Relaxed point defects in Ge3TeSe2 (C2/m)

Each is one defect in a periodic cell, named by the atoms that it adds and removes. Nearby atoms may have rearranged, and its site needn't be the most stable one. Unless it was free, the lattice is the bulk crystal's, which may come from another functional.

One Se vacancy (Ge24Se15Te8, charge -2), loosely relaxed in r2SCAN+rVV10:
47
Lattice="-5.6331 5.7633 8.0545 -5.6331 -5.7633 8.0545 7.6605 5.7633 7.9062" pbc="T T T"
Te 0.028 -0.05 2.439
Te -2.31 -0.06 5.64
Se 1.052 1.964 5.706
Se -2.314 3.825 5.724
Se 4.36 3.942 5.743
Ge -4.567 -3.869 7.013
Ge -4.644 0.059 6.986
Ge -1.141 1.983 7.041
Ge -4.517 3.805 7.04
Ge 2.264 3.852 6.998
Ge -1.889 -1.94 7.611
Ge -0.006 -0.056 8.84
Ge 3.217 1.959 8.825
Ge 3.312 5.796 8.85
Ge -3.443 1.959 8.904
Ge -0.081 3.793 8.897
Ge -3.34 5.756 8.938
Ge -4.071 -2.043 9.248
Se 4.312 3.849 10.136
Se 1.018 1.903 10.174
Se -2.265 3.792 10.224
Se -5.596 1.985 10.254
Te -2.374 -0.061 10.403
Te 1.029 5.809 10.371
Te -4.67 0.01 13.539
Se 2.036 3.821 13.637
Te -1.252 5.783 13.578
Se 1.975 7.742 13.636
Se -1.276 1.933 13.753
Se -4.545 3.877 13.781
Se -7.974 1.974 13.928
Ge -6.886 -0.018 15.118
Ge -0.202 0.081 15.124
Ge -3.526 2.054 15.059
Ge -0.154 3.782 15.052
Ge -3.59 5.737 15.069
Ge 0.061 7.378 15.316
Ge 0.823 9.574 16.833
Ge -5.701 2.041 16.86
Ge -2.303 3.811 16.893
Ge 1.119 2.049 17.034
Ge 1.263 5.64 17.007
Se -1.204 1.958 18.196
Se -4.573 3.835 18.208
Se -7.967 1.904 18.257
Te -1.176 5.767 18.402
Te -3.664 5.761 21.439

One Se vacancy (Ge24Se15Te8, charge -3, atomic moments summing to 0.5 μB), loosely relaxed in r2SCAN+rVV10:
47
Lattice="-5.6331 5.7633 8.0545 -5.6331 -5.7633 8.0545 7.6605 5.7633 7.9062" pbc="T T T"
Te 0.036 -0.043 2.426
Te -2.318 -0.069 5.647
Se 1.045 1.944 5.706
Se -2.31 3.83 5.747
Se 4.345 3.907 5.736
Ge -4.644 0.058 7.029
Ge 2.249 3.855 6.992
Ge -4.627 -3.877 7.091
Ge -1.154 1.979 7.052
Ge -4.55 3.813 7.067
Ge -1.946 -1.943 7.648
Ge -0.015 -0.036 8.827
Ge 3.231 1.971 8.795
Ge 3.303 5.79 8.81
Ge -3.395 1.939 8.885
Ge -0.06 3.799 8.864
Ge -3.317 5.761 8.92
Ge -4.086 -2.033 9.359
Se 4.325 3.855 10.108
Se 1.034 1.918 10.157
Se -5.575 1.982 10.235
Se -2.256 3.807 10.193
Te -2.319 -0.001 10.426
Te 1.04 5.809 10.356
Te -4.665 0.021 13.523
Te -1.243 5.761 13.575
Se -1.268 1.943 13.741
Se 2.046 3.808 13.689
Se 1.992 7.74 13.655
Se -4.552 3.878 13.775
Se -8.012 1.976 13.968
Ge -3.534 2.053 15.04
Ge -6.896 -0.003 15.13
Ge -0.197 0.076 15.106
Ge -0.148 3.758 15.073
Ge -3.588 5.733 15.068
Ge 0.061 7.366 15.311
Ge -5.711 2.042 16.83
Ge 0.868 9.579 16.802
Ge -2.307 3.806 16.878
Ge 1.107 2.098 17.026
Ge 1.262 5.623 17.004
Se -1.233 1.939 18.179
Se -4.584 3.837 18.185
Se -7.948 1.882 18.255
Te -1.187 5.773 18.387
Te -3.65 5.741 21.449

One Te vacancy (Ge24Se16Te7, charge +2), loosely relaxed in r2SCAN+rVV10:
47
Lattice="-5.6331 5.7633 8.0545 -5.6331 -5.7633 8.0545 7.6605 5.7633 7.9062" pbc="T T T"
Te -2.317 -0.013 5.538
Se 4.295 3.787 5.64
Se 0.995 1.889 5.744
Se -2.289 3.84 5.785
Ge 2.145 3.766 7.03
Ge -4.535 -3.832 7.096
Ge -4.569 -0.002 7.087
Ge -1.205 1.953 7.092
Ge -4.53 3.828 7.102
Ge -3.077 5.767 8.838
Ge 3.305 5.764 8.863
Ge -3.444 -1.985 8.957
Ge -0.054 0.007 8.998
Ge 3.181 1.926 8.96
Ge -3.447 1.993 8.963
Ge -0.052 3.796 8.97
Se 4.374 3.833 10.19
Se -5.659 -1.977 10.314
Se 1.003 1.927 10.285
Se -5.658 1.977 10.324
Se -2.299 3.883 10.255
Te -2.336 -0.001 10.502
Te 1.094 5.765 10.482
Te -4.614 -0.001 13.591
Te -1.31 5.773 13.584
Se -1.33 1.974 13.7
Se 2.02 3.841 13.677
Se 2.02 7.697 13.689
Se -7.916 1.919 13.837
Se -4.635 3.875 13.795
Ge -0.249 -0.001 15.001
Ge -0.155 3.777 14.951
Ge -0.16 7.768 14.966
Ge -6.873 -0.007 15.095
Ge -3.487 2 15.08
Ge -3.64 5.764 15.139
Ge -6.833 3.793 15.151
Ge 0.747 2.193 16.795
Ge 0.753 9.343 16.819
Ge -5.676 1.984 17.021
Ge -2.452 3.842 17.009
Ge 0.996 5.764 16.977
Se -1.254 1.936 18.233
Se -7.926 1.888 18.293
Se -4.628 3.843 18.34
Te -1.268 5.764 18.519
Te -3.638 5.761 21.505

One Te vacancy (Ge24Se16Te7, charge -2), loosely relaxed in r2SCAN+rVV10:
47
Lattice="-5.6331 5.7633 8.0545 -5.6331 -5.7633 8.0545 7.6605 5.7633 7.9062" pbc="T T T"
Te -2.275 0 5.485
Se 1.024 1.904 5.727
Se 4.349 3.837 5.721
Se -2.308 3.876 5.85
Ge -4.567 -3.73 6.992
Ge -4.58 0.004 7.014
Ge -4.54 3.721 6.981
Ge 2.086 3.852 7.03
Ge -1.145 1.95 7.062
Ge 3.403 5.767 8.831
Ge -3.442 -1.978 8.938
Ge 0.012 0.004 8.925
Ge -3.424 1.967 8.935
Ge 3.245 2.01 8.865
Ge -0.092 3.863 8.868
Ge -4.043 5.743 9.194
Se 4.458 3.881 10.125
Se 1.027 1.98 10.193
Se -2.402 3.861 10.205
Se -5.612 -1.881 10.262
Se -5.599 1.904 10.258
Te 1.065 5.769 10.388
Te -2.242 -0.013 10.467
Te -4.643 0.013 13.618
Se 1.984 3.858 13.611
Te -1.273 5.792 13.599
Se 2.006 7.678 13.587
Se -1.266 1.941 13.787
Se -4.608 3.871 13.786
Se -7.954 1.89 13.917
Ge -0.231 0.009 15.048
Ge -3.548 1.932 15.083
Ge -6.792 3.818 15.128
Ge -3.454 5.774 15.1
Ge -0.024 3.591 15.233
Ge -0.068 7.878 15.16
Ge -7.511 0.004 15.616
Ge 0.935 5.771 16.826
Ge -5.73 1.904 16.915
Ge -2.397 3.762 16.918
Ge 1.18 1.812 17.013
Ge 1.169 9.691 16.979
Se -1.194 1.898 18.179
Se -4.613 3.792 18.25
Se -8.059 1.879 18.251
Te -1.274 5.77 18.411
Te -3.618 5.761 21.452

One Te vacancy (Ge24Se16Te7, charge -1, atomic moments summing to 0.5 μB), loosely relaxed in r2SCAN+rVV10:
47
Lattice="-5.6331 5.7633 8.0545 -5.6331 -5.7633 8.0545 7.6605 5.7633 7.9062" pbc="T T T"
Te -2.29 -0.005 5.492
Se 1.028 1.893 5.721
Se 4.346 3.832 5.694
Se -2.296 3.861 5.811
Ge -4.509 -3.768 7.028
Ge -4.503 3.758 7.016
Ge 2.086 3.835 7.02
Ge -4.568 -0.002 7.055
Ge -1.151 1.948 7.056
Ge 3.365 5.764 8.833
Ge -0.007 0.004 8.932
Ge 3.233 1.993 8.877
Ge -0.087 3.854 8.86
Ge -3.438 -1.988 8.961
Ge -3.431 1.985 8.953
Ge -3.78 5.758 9.109
Se 4.413 3.87 10.149
Se 1.018 1.974 10.191
Se -2.375 3.869 10.223
Se -5.61 -1.923 10.305
Se -5.602 1.934 10.302
Te 1.063 5.765 10.396
Te -2.259 0 10.481
Te -4.64 0.002 13.599
Te -1.259 5.773 13.617
Se 2.002 3.839 13.663
Se 2.011 7.684 13.655
Se -1.278 1.935 13.754
Se -4.602 3.877 13.777
Se -7.932 1.906 13.87
Ge -0.252 0 15.022
Ge -3.546 1.933 15.069
Ge -0.114 3.688 15.14
Ge -6.784 3.815 15.119
Ge -3.502 5.767 15.107
Ge -0.115 7.852 15.133
Ge -7.35 -0.001 15.476
Ge -5.716 1.92 16.913
Ge -2.409 3.771 16.927
Ge 0.985 5.765 16.908
Ge 1.01 1.875 16.969
Ge 1.031 9.657 16.971
Se -1.24 1.904 18.205
Se -8.014 1.882 18.271
Se -4.624 3.797 18.251
Te -1.277 5.76 18.431
Te -3.618 5.767 21.471

One Te vacancy (Ge24Se16Te7, charge -3, atomic moments summing to 0.6 μB), loosely relaxed in r2SCAN+rVV10:
47
Lattice="-5.6331 5.7633 8.0545 -5.6331 -5.7633 8.0545 7.6605 5.7633 7.9062" pbc="T T T"
Te -2.286 0.001 5.491
Se 1.025 1.917 5.727
Se 4.36 3.852 5.716
Se -2.338 3.883 5.873
Ge -4.592 -3.74 7.044
Ge -4.623 0.005 7.038
Ge -4.587 3.738 7.033
Ge 2.081 3.858 7.029
Ge -1.172 1.956 7.065
Ge 3.249 1.999 8.837
Ge -0.097 3.856 8.846
Ge 3.4 5.765 8.824
Ge -3.399 -1.969 8.919
Ge 0.034 -0.001 8.878
Ge -3.393 1.955 8.912
Ge -4.046 5.743 9.315
Se 4.438 3.87 10.113
Se -5.599 -1.889 10.239
Se -5.59 1.905 10.237
Se 1.033 1.971 10.167
Se -2.372 3.817 10.202
Te -2.237 -0.004 10.443
Te 1.054 5.769 10.377
Te -4.655 0.011 13.607
Se 1.994 3.855 13.632
Te -1.265 5.78 13.584
Se 2.008 7.665 13.607
Se -1.26 1.923 13.786
Se -4.609 3.857 13.786
Se -7.973 1.89 13.937
Ge -0.231 0.002 15.054
Ge -3.555 1.926 15.085
Ge -6.806 3.821 15.135
Ge -3.447 5.776 15.098
Ge -0.018 3.566 15.232
Ge -0.056 7.904 15.166
Ge -7.565 0.003 15.647
Ge 0.959 5.771 16.797
Ge -5.738 1.916 16.904
Ge -2.383 3.775 16.891
Ge 1.181 1.788 17.005
Ge 1.178 9.723 16.968
Se -1.21 1.904 18.172
Se -4.604 3.806 18.228
Se -8.008 1.931 18.256
Te -1.268 5.769 18.402
Te -3.601 5.763 21.478

One Ge vacancy (Ge23Se16Te8, charge -2), relaxed in r2SCAN+rVV10:
47
Lattice="-5.6331 5.7633 8.0545 -5.6331 -5.7633 8.0545 7.6605 5.7633 7.9062" pbc="T T T"
Te 0.086 -0.003 2.352
Te -2.307 -0.001 5.52
Se 1.018 1.931 5.731
Se 4.321 3.832 5.711
Se -2.318 3.819 5.774
Ge 2.109 3.787 7.049
Ge -4.56 0.006 7.126
Ge -1.213 1.971 7.059
Ge -4.536 -3.733 7.155
Ge -4.534 3.742 7.15
Ge -0.017 0 8.894
Ge 3.22 1.969 8.873
Ge 3.27 5.768 8.875
Ge -3.363 -2.005 8.981
Ge -3.362 2.007 8.965
Ge -0.21 3.772 8.954
Se 1.028 1.923 10.2
Se -2.306 3.815 10.204
Se 4.33 3.824 10.157
Se -5.624 -1.934 10.278
Se -5.613 1.938 10.275
Te 1.003 5.757 10.425
Te -2.271 0.008 10.466
Te -1.315 5.759 13.514
Te -4.681 0.001 13.585
Se 2.013 3.834 13.714
Se 2.019 7.69 13.708
Se -1.31 1.933 13.775
Se -7.944 1.951 13.842
Se -4.626 3.833 13.79
Ge -0.256 0 15.074
Ge -3.529 1.97 15.106
Ge -6.846 3.797 15.128
Ge -0.178 3.801 15.074
Ge -3.575 5.758 15.093
Ge -0.179 7.729 15.063
Ge -6.911 -0.004 15.184
Ge 0.954 1.904 16.909
Ge -2.411 3.801 16.935
Ge 1.028 5.766 16.87
Ge 0.955 9.623 16.909
Ge -5.842 1.991 17.012
Se -1.3 1.939 18.215
Se -7.93 1.966 18.276
Se -4.612 3.843 18.257
Te -1.259 5.764 18.44
Te -3.632 5.771 21.581

One interstitial Se atom (Ge24Se17Te8, charge -2), loosely relaxed in r2SCAN+rVV10:
49
Lattice="-5.6331 5.7633 8.0545 -5.6331 -5.7633 8.0545 7.6605 5.7633 7.9062" pbc="T T T"
Te 0.038 -0.068 2.543
Te -2.254 -0.078 5.629
Se 1.085 1.926 5.771
Se -2.271 3.824 5.852
Ge -4.609 -0.02 7.093
Ge -1.132 1.924 7.123
Ge -4.551 3.712 7.055
Ge 2.203 3.827 7.061
Ge -4.54 -3.838 7.163
Ge -3.502 1.907 8.869
Ge -3.499 -2.038 9.017
Ge -0.029 0.049 9.039
Ge -0.127 3.696 9.039
Ge -3.44 5.724 8.957
Ge 3.378 5.703 8.991
Ge 3.075 1.953 9.162
Se -2.395 3.766 10.172
Se -5.598 1.904 10.314
Se -5.571 -2.027 10.413
Te -2.361 -0.017 10.426
Se 4.375 3.857 10.373
Te 1.035 5.728 10.484
Se 0.695 1.914 10.576
Ge -0.233 7.738 13.082
Te -1.527 5.161 13.193
Se 2.399 7.618 13.426
Se -1.516 -1.451 13.494
Te -4.693 -0.002 13.714
Se 2.03 3.758 13.755
Se -7.929 1.896 13.925
Se -1.321 1.894 13.935
Se -4.663 3.779 13.944
Ge -0.302 -0.058 15.124
Ge -0.211 3.802 15.09
Ge -3.462 5.727 15.078
Ge -6.935 -0.027 15.255
Ge -3.547 1.943 15.261
Ge -6.84 3.739 15.255
Se -0.527 7.512 15.536
Ge 0.917 5.788 16.878
Ge 0.827 9.447 16.856
Ge -5.742 1.935 17.045
Ge 0.982 1.927 17.009
Ge -2.34 3.806 17.05
Se -7.982 1.852 18.341
Se -1.248 1.918 18.298
Se -4.622 3.791 18.329
Te -1.257 5.665 18.676
Te -3.648 5.765 21.59

One interstitial Te atom (Ge24Se16Te9, charge -2), loosely relaxed in r2SCAN+rVV10:
49
Lattice="-5.6331 5.7633 8.0545 -5.6331 -5.7633 8.0545 7.6605 5.7633 7.9062" pbc="T T T"
Te 0.052 -0.039 2.298
Se 4.248 3.91 5.406
Te -2.24 -0.009 5.65
Se 0.968 1.911 5.691
Se -2.205 3.763 5.911
Ge -4.515 -3.865 7.047
Ge -4.621 0.028 6.979
Ge -4.508 3.67 6.968
Ge 2.211 3.699 7.034
Ge -1.11 1.894 7.194
Ge -3.438 -2.029 8.842
Ge -3.342 5.743 8.84
Ge 3.314 5.714 8.85
Ge 0.012 -0.019 8.927
Ge -3.511 1.937 8.88
Ge -0.051 3.713 8.97
Se -5.56 -2.028 10.161
Se -2.356 3.798 10.153
Se -5.718 1.938 10.274
Te -2.369 -0.053 10.353
Te 1.039 5.745 10.403
Se 0.732 1.864 10.464
Se 4.489 4.402 10.549
Ge 3.333 1.983 11.023
Te -1.345 5.651 13.231
Se 2.483 7.66 13.237
Te -4.654 -0.044 13.529
Se 2.047 3.774 13.64
Se -1.361 1.938 13.697
Se -4.694 3.73 13.666
Se -7.899 1.863 13.817
Ge 0.06 7.776 14.439
Ge -0.366 -0.054 14.928
Ge -0.218 3.82 14.924
Ge -3.563 1.945 15.018
Ge -3.544 5.733 14.989
Ge -6.77 3.738 15.109
Ge -6.823 -0.04 15.165
Te -1.724 7.473 16.51
Ge 0.973 1.935 16.746
Ge -5.725 1.933 16.95
Ge 0.757 5.783 16.937
Ge 0.671 9.495 16.897
Ge -2.372 3.858 16.966
Se -1.262 1.905 18.039
Se -7.957 1.886 18.221
Se -4.641 3.782 18.263
Te -1.036 5.081 18.922
Te -3.643 5.722 21.505

One interstitial Ge atom (Ge25Se16Te8, charge +4), loosely relaxed in r2SCAN+rVV10:
49
Lattice="-5.6331 5.7633 8.0545 -5.6331 -5.7633 8.0545 7.6605 5.7633 7.9062" pbc="T T T"
Te -0.069 0.103 2.467
Te -2.335 0.019 5.624
Se 4.426 3.823 5.617
Se 1.092 1.932 5.727
Se -2.323 3.831 5.85
Ge 2.273 3.79 6.94
Ge -4.474 -3.793 7.049
Ge -1.114 1.976 6.999
Ge -4.625 -0.017 7.096
Ge -4.52 3.775 7.114
Ge 0.061 -0.116 8.933
Ge 0.531 3.922 8.863
Ge 3.396 5.789 8.884
Ge -3.462 -2.047 8.974
Ge -3.444 5.781 9.047
Ge -3.86 1.86 9.096
Ge -1.335 2.572 9.683
Se 1.294 1.879 10.183
Se 4.354 3.841 10.222
Se -5.63 -1.939 10.266
Se -5.918 1.809 10.395
Te -2.333 -0.032 10.484
Te 1.154 5.834 10.494
Se -3.12 3.892 10.649
Te -1.327 5.758 13.465
Te -4.66 -0.076 13.581
Se -1.313 1.887 13.662
Se 2.065 3.818 13.665
Se 2.05 7.674 13.675
Se -7.904 1.883 13.822
Se -4.66 3.83 13.767
Ge -0.145 3.757 14.931
Ge -0.208 0.036 14.979
Ge -3.484 1.962 15.014
Ge -3.542 5.705 15.046
Ge -0.119 7.698 14.964
Ge -6.793 3.769 15.121
Ge -6.903 0.011 15.194
Ge 0.879 1.991 16.85
Ge -2.464 3.76 16.926
Ge 0.897 5.686 16.879
Ge -2.184 7.708 16.89
Ge -5.802 1.943 17.045
Ge 0.867 9.556 16.969
Se -1.22 1.964 18.21
Se -4.589 3.792 18.319
Se -7.969 1.911 18.363
Te -1.283 5.692 18.445
Te -3.585 5.722 21.536

One interstitial Ge atom (Ge25Se16Te8, charge +2), relaxed in r2SCAN+rVV10:
49
Lattice="-5.6331 5.7633 8.0545 -5.6331 -5.7633 8.0545 7.6605 5.7633 7.9062" pbc="T T T"
Te 0.078 -0.03 2.501
Te -2.386 -0.018 5.508
Se 1.032 1.909 5.697
Se -2.313 3.839 5.695
Se 4.396 3.835 5.67
Ge -1.202 1.97 6.982
Ge 2.156 3.798 6.977
Ge -4.511 -3.862 7.13
Ge -4.59 0.088 7.134
Ge -4.472 3.808 7.063
Ge -0.071 3.818 8.703
Ge 3.325 1.959 8.818
Ge 3.402 5.741 8.843
Ge -0.101 -0.069 8.903
Ge -3.435 1.873 8.928
Ge -3.349 5.832 8.94
Ge -3.466 -1.971 9.006
Se 1.019 1.962 10.075
Se -2.252 3.802 10.152
Se 4.377 3.816 10.178
Se -5.585 1.938 10.322
Te 1.034 5.752 10.331
Se -5.63 -1.929 10.37
Te -2.297 0.009 10.505
Ge -0.154 3.644 11.983
Te -4.628 0.034 13.55
Te -1.32 5.744 13.654
Se 2.046 7.697 13.684
Se -7.987 1.95 13.802
Se -4.668 3.847 13.786
Se 1.97 3.84 13.818
Se -1.287 1.958 13.886
Ge -0.189 -0.064 15.062
Ge -6.914 -0.01 15.065
Ge -3.628 1.995 15.137
Ge -6.87 3.814 15.075
Ge -3.677 5.77 15.139
Ge -0.091 7.803 15.057
Ge -0.205 3.805 15.269
Ge -5.808 2.027 16.965
Ge 0.923 1.966 16.986
Ge -2.428 3.786 16.993
Ge 1 5.754 16.965
Ge 0.956 9.561 16.954
Se -7.954 1.932 18.334
Se -1.303 1.899 18.27
Se -4.674 3.831 18.294
Te -1.288 5.784 18.476
Te -3.619 5.775 21.528

Se in place of one Ge atom (Ge23Se17Te8, charge +2), relaxed in r2SCAN+rVV10:
48
Lattice="-5.6331 5.7633 8.0545 -5.6331 -5.7633 8.0545 7.6605 5.7633 7.9062" pbc="T T T"
Te 0.012 0.006 2.477
Te -2.35 -0.038 5.525
Se 1.032 1.913 5.626
Se 4.354 3.862 5.64
Se -2.329 3.891 5.714
Ge -1.15 2.003 6.928
Ge 2.178 3.806 6.928
Ge -4.519 3.769 7.018
Ge -4.519 -3.837 7.164
Ge -4.535 -0.058 7.181
Ge 3.173 1.967 8.835
Se -3.245 -1.772 8.89
Ge 0.069 -0.028 8.864
Ge -3.538 2.038 8.903
Ge -0.177 3.765 8.89
Ge 3.266 5.744 8.85
Ge -3.306 5.786 9.085
Se 4.349 3.827 10.147
Se 1.014 1.93 10.169
Te -2.283 0.087 10.324
Se -5.631 1.926 10.294
Se -2.316 3.716 10.257
Te 1.077 5.681 10.413
Se -2.192 7.374 10.512
Se -5.988 -1.9 10.577
Te -4.66 0.05 13.544
Te -1.253 5.744 13.496
Se 2.02 7.743 13.622
Se -4.541 3.837 13.71
Se -1.269 1.931 13.752
Se 2.054 3.81 13.773
Se -7.97 1.983 13.883
Ge -0.234 0.004 15.043
Ge -3.471 2.014 15.034
Ge -3.552 5.754 14.973
Ge -0.087 7.759 14.966
Ge -6.908 0.023 15.108
Ge -0.114 3.807 15.058
Ge -6.853 3.842 15.191
Ge 0.898 9.568 16.916
Ge -2.485 3.756 17.017
Ge 0.939 5.676 16.997
Ge -5.839 1.909 17.119
Ge 0.863 2.073 17.069
Se -1.384 1.864 18.282
Se -4.661 3.858 18.34
Te -1.348 5.837 18.447
Te -3.605 5.822 21.558

Te in place of one Ge atom (Ge23Se16Te9, charge +2), relaxed in r2SCAN+rVV10:
48
Lattice="-5.6331 5.7633 8.0545 -5.6331 -5.7633 8.0545 7.6605 5.7633 7.9062" pbc="T T T"
Te 0.02 -0.005 2.431
Te -2.363 -0.048 5.581
Se 4.342 3.848 5.637
Se 1.023 1.921 5.686
Se -2.332 3.836 5.705
Ge -1.174 1.978 7.001
Ge -4.545 3.795 7.008
Ge 2.145 3.798 6.985
Ge -4.527 -3.832 7.132
Ge -4.615 0.004 7.129
Ge -3.501 2.032 8.874
Ge 3.229 1.994 8.873
Ge -0.11 3.776 8.913
Ge -3.34 5.72 8.943
Ge 3.308 5.725 8.881
Ge 0.012 0.019 8.96
Te -3.38 -1.856 9.228
Se -5.658 1.963 10.243
Se 1.064 1.962 10.217
Se -2.342 3.78 10.21
Se 4.36 3.831 10.173
Se -5.783 -1.857 10.367
Te 1.097 5.691 10.448
Se -2.186 7.291 10.392
Te -2.245 0.38 10.549
Te -4.643 -0.008 13.545
Te -1.315 5.732 13.508
Se 2.016 7.699 13.651
Se -1.298 1.951 13.755
Se -4.642 3.828 13.803
Se 2.044 3.822 13.769
Se -7.96 1.953 13.854
Ge -0.269 0.002 15.015
Ge -0.164 7.751 14.966
Ge -6.903 -0.02 15.089
Ge -3.479 1.957 15.078
Ge -6.78 3.781 15.142
Ge -0.171 3.815 15.053
Ge -3.559 5.771 15.07
Ge 0.863 1.945 16.912
Ge 0.919 5.83 16.858
Ge 0.892 9.586 16.867
Ge -2.448 3.777 16.991
Ge -5.734 1.885 17.054
Se -1.311 1.899 18.254
Se -4.655 3.824 18.337
Te -1.288 5.787 18.447
Te -3.627 5.808 21.527

Te in place of one Ge atom (Ge23Se16Te9, charge +1, atomic moments summing to 0.6 μB), loosely relaxed in r2SCAN+rVV10:
48
Lattice="-5.6331 5.7633 8.0545 -5.6331 -5.7633 8.0545 7.6605 5.7633 7.9062" pbc="T T T"
Te 0.028 -0.012 2.445
Te -2.368 -0.084 5.61
Se 4.358 3.856 5.632
Se 1.024 1.91 5.671
Se -2.332 3.836 5.688
Ge -1.19 1.986 6.986
Ge -4.549 3.79 7.017
Ge 2.13 3.804 6.955
Ge -4.535 -3.821 7.184
Ge -4.618 -0.016 7.174
Ge 3.23 2.001 8.812
Ge -0.105 3.788 8.85
Ge 3.306 5.723 8.839
Ge 0.038 0.016 8.923
Ge -3.47 2.014 8.857
Ge -3.327 5.724 8.922
Te -3.34 -1.893 9.289
Se 4.356 3.829 10.137
Se -5.635 1.964 10.239
Se 1.064 1.98 10.161
Se -2.325 3.783 10.177
Se -5.978 -1.86 10.447
Te 1.096 5.673 10.414
Se -2.121 7.275 10.357
Te -2.199 0.376 10.535
Te -4.641 0.018 13.517
Te -1.307 5.723 13.532
Se 2.024 7.685 13.668
Se -1.296 1.96 13.777
Se -4.626 3.826 13.795
Se 2.034 3.814 13.802
Se -7.975 1.991 13.906
Ge -0.264 0.004 15.032
Ge -0.168 7.756 14.981
Ge -6.907 -0.029 15.08
Ge -3.499 1.964 15.076
Ge -0.18 3.807 15.092
Ge -3.574 5.76 15.062
Ge -6.798 3.793 15.216
Ge 0.909 5.807 16.892
Ge 0.912 9.588 16.856
Ge -5.677 1.893 17.015
Ge 0.856 1.975 16.958
Ge -2.43 3.783 16.98
Se -1.35 1.873 18.251
Se -4.642 3.83 18.318
Te -1.333 5.839 18.44
Te -3.617 5.821 21.545

Ge in place of one Se atom (Ge25Se15Te8, charge -2), relaxed in r2SCAN+rVV10:
48
Lattice="-5.6331 5.7633 8.0545 -5.6331 -5.7633 8.0545 7.6605 5.7633 7.9062" pbc="T T T"
Te 0.043 -0.035 2.424
Te -2.364 -0.006 5.557
Se 1.03 1.899 5.703
Se -2.322 3.837 5.75
Se 4.37 3.836 5.728
Ge -1.195 1.968 7.029
Ge 2.188 3.807 6.974
Ge -4.554 3.806 7.114
Ge -4.543 -3.786 7.161
Ge -1.386 -1.953 7.187
Ge -4.64 0.003 7.158
Ge 3.219 1.949 8.813
Ge -0.074 3.804 8.832
Ge 3.292 5.772 8.809
Ge -0.027 -0.004 8.854
Ge -3.406 1.95 8.915
Ge -3.326 5.767 8.91
Ge -3.584 -1.985 9.079
Se 1.015 1.933 10.144
Se 4.314 3.829 10.111
Se -2.27 3.831 10.186
Se -5.603 1.963 10.258
Te -2.255 0.017 10.448
Te 1.03 5.763 10.379
Ge -5.646 -1.915 10.567
Te -4.629 0.029 13.511
Te -1.3 5.73 13.558
Se 2.027 7.699 13.722
Se -7.969 1.943 13.834
Se -1.279 1.96 13.779
Se -4.668 3.837 13.823
Se 2.025 3.827 13.761
Ge -6.904 0.006 15.089
Ge -0.206 0.087 15.132
Ge -3.548 1.982 15.079
Ge -0.183 3.789 15.12
Ge -3.616 5.737 15.092
Ge -0.14 7.646 15.12
Ge 0.933 9.564 16.845
Ge -5.733 1.965 16.918
Ge -2.386 3.786 16.911
Ge 0.973 2.084 16.999
Ge 1.074 5.657 16.98
Se -1.329 1.904 18.206
Se -4.635 3.834 18.215
Se -7.921 1.896 18.286
Te -1.293 5.789 18.412
Te -3.624 5.778 21.558

Ge in place of one Te atom (Ge25Se16Te7, charge -2), loosely relaxed in r2SCAN+rVV10:
48
Lattice="-5.6331 5.7633 8.0545 -5.6331 -5.7633 8.0545 7.6605 5.7633 7.9062" pbc="T T T"
Ge 0.021 -0.006 2.476
Te -2.319 0.001 5.513
Se 1.037 1.931 5.723
Se 4.34 3.85 5.727
Se -2.328 3.835 5.782
Ge -1.192 1.961 7.044
Ge 2.088 3.816 7.041
Ge -4.541 -3.804 7.131
Ge -4.606 0.001 7.114
Ge -4.548 3.803 7.129
Ge 3.243 1.988 8.847
Ge -3.409 -1.97 8.942
Ge 0.01 -0.003 8.857
Ge -3.409 1.963 8.929
Ge -0.121 3.806 8.886
Ge 3.318 5.762 8.861
Ge -3.567 5.757 9.031
Se 1.018 1.94 10.175
Se -2.33 3.819 10.231
Se 4.336 3.851 10.155
Se -5.606 -1.932 10.267
Se -5.599 1.93 10.264
Te -2.267 0.004 10.445
Te 1.012 5.763 10.404
Te -4.679 0.004 13.603
Te -1.274 5.757 13.586
Se 2.028 3.827 13.733
Se 2.03 7.694 13.724
Se -7.957 1.932 13.842
Se -1.289 1.916 13.787
Se -4.609 3.832 13.785
Ge -0.267 -0.002 15.088
Ge -3.548 1.951 15.1
Ge -6.821 3.812 15.108
Ge -3.509 5.766 15.092
Ge -0.126 7.824 15.149
Ge -0.121 3.693 15.163
Ge -7.09 0.001 15.256
Ge -5.757 1.949 16.937
Ge -2.385 3.771 16.908
Ge 1.011 5.764 16.86
Ge 1.029 1.79 16.965
Ge 1.032 9.729 16.961
Se -1.289 1.907 18.215
Se -4.62 3.822 18.229
Se -7.958 1.935 18.29
Te -1.276 5.765 18.429
Te -3.624 5.762 21.556
